Relaxed crystal structures

SmIr4B4 (P42/n), relaxed in r2SCAN:
{"group": "P4_2/n", "origin": 2, "cell": {"a": 7.637, "c": 3.962}, "sites": [["Sm", "2a", 0.25, 0.25, 0.25], ["Ir", "8g", 0.09, 0.6408, 0.14], ["B", "8g", 0.0282, 0.9076, 0.1415]]}

LaCo4B4 (P42/n), relaxed in r2SCAN:
{"group": "P4_2/n", "origin": 2, "cell": {"a": 7.09, "c": 3.765}, "sites": [["La", "2a", 0.25, 0.25, 0.25], ["Co", "8g", 0.1083, 0.6347, 0.1448], ["B", "8g", 0.0469, 0.911, 0.1469]]}

La2Co8B8H (P-1), no spin, relaxed in r2SCAN:
{"group": "P-1", "cell": {"a": 7.09, "b": 7.148, "c": 7.562, "alpha": 90.03, "beta": 89.85, "gamma": 90.05}, "sites": [["La", "2i", 0.2497, 0.2512, 0.1235], ["La", "2i", 0.2555, 0.2489, 0.6327], ["Co", "2i", 0.1072, 0.6368, 0.0715], ["Co", "2i", 0.1062, 0.6326, 0.575], ["Co", "2i", 0.3939, 0.8646, 0.0728], ["Co", "2i", 0.3918, 0.8653, 0.5725], ["Co", "2i", 0.3649, 0.606, 0.3227], ["Co", "2i", 0.3647, 0.6067, 0.8238], ["Co", "2i", 0.1348, 0.8892, 0.3201], ["Co", "2i", 0.1392, 0.8986, 0.8261], ["B", "2i", 0.0458, 0.9119, 0.0726], ["B", "2i", 0.0515, 0.9171, 0.5735], ["B", "2i", 0.4535, 0.5891, 0.074], ["B", "2i", 0.451, 0.5887, 0.5733], ["B", "2i", 0.0865, 0.5587, 0.3215], ["B", "2i", 0.0926, 0.5366, 0.827], ["B", "2i", 0.4096, 0.9547, 0.3235], ["B", "2i", 0.4138, 0.9536, 0.8242], ["H", "2i", 0.0607, 0.2363, 0.3885]]}

Ir4SnB4 (P42/n), relaxed in r2SCAN:
{"group": "P4_2/n", "origin": 2, "cell": {"a": 7.688, "c": 3.914}, "sites": [["Sn", "2a", 0.25, 0.25, 0.25], ["Ir", "8g", 0.0832, 0.6473, 0.1249], ["B", "8g", 0.0278, 0.9091, 0.1337]]}

PuIr4B4 (P42/n), relaxed in r2SCAN:
{"group": "P4_2/n", "origin": 2, "cell": {"a": 7.656, "c": 3.947}, "sites": [["Pu", "2a", 0.25, 0.25, 0.25], ["Ir", "8g", 0.0904, 0.6404, 0.1416], ["B", "8g", 0.0267, 0.9067, 0.1415]]}

LaPt4B4 (P42/n), relaxed in r2SCAN:
{"group": "P4_2/n", "origin": 2, "cell": {"a": 8.123, "c": 3.778}, "sites": [["La", "2a", 0.25, 0.25, 0.25], ["Pt", "8g", 0.0792, 0.665, 0.1757], ["B", "8g", 0.0311, 0.9215, 0.1731]]}

La2Pt8B8H (P-1), no spin, relaxed in r2SCAN:
{"group": "P-1", "cell": {"a": 8.137, "b": 8.173, "c": 7.598, "alpha": 90.05, "beta": 90.2, "gamma": 90}, "sites": [["La", "2i", 0.2536, 0.2502, 0.1255], ["La", "2i", 0.2569, 0.2515, 0.6348], ["Pt", "2i", 0.0787, 0.6701, 0.0836], ["Pt", "2i", 0.0791, 0.6469, 0.5892], ["Pt", "2i", 0.4195, 0.8361, 0.0856], ["Pt", "2i", 0.4213, 0.8342, 0.586], ["Pt", "2i", 0.3356, 0.5788, 0.3377], ["Pt", "2i", 0.3354, 0.5775, 0.8372], ["Pt", "2i", 0.1681, 0.9206, 0.3337], ["Pt", "2i", 0.1682, 0.9262, 0.8351], ["B", "2i", 0.0325, 0.924, 0.0827], ["B", "2i", 0.0393, 0.9289, 0.5831], ["B", "2i", 0.4693, 0.5813, 0.0857], ["B", "2i", 0.4722, 0.581, 0.586], ["B", "2i", 0.0781, 0.5433, 0.3244], ["B", "2i", 0.0819, 0.5225, 0.8468], ["B", "2i", 0.4235, 0.9671, 0.3354], ["B", "2i", 0.4245, 0.9666, 0.8344], ["H", "2i", 0.072, 0.2089, 0.3946]]}
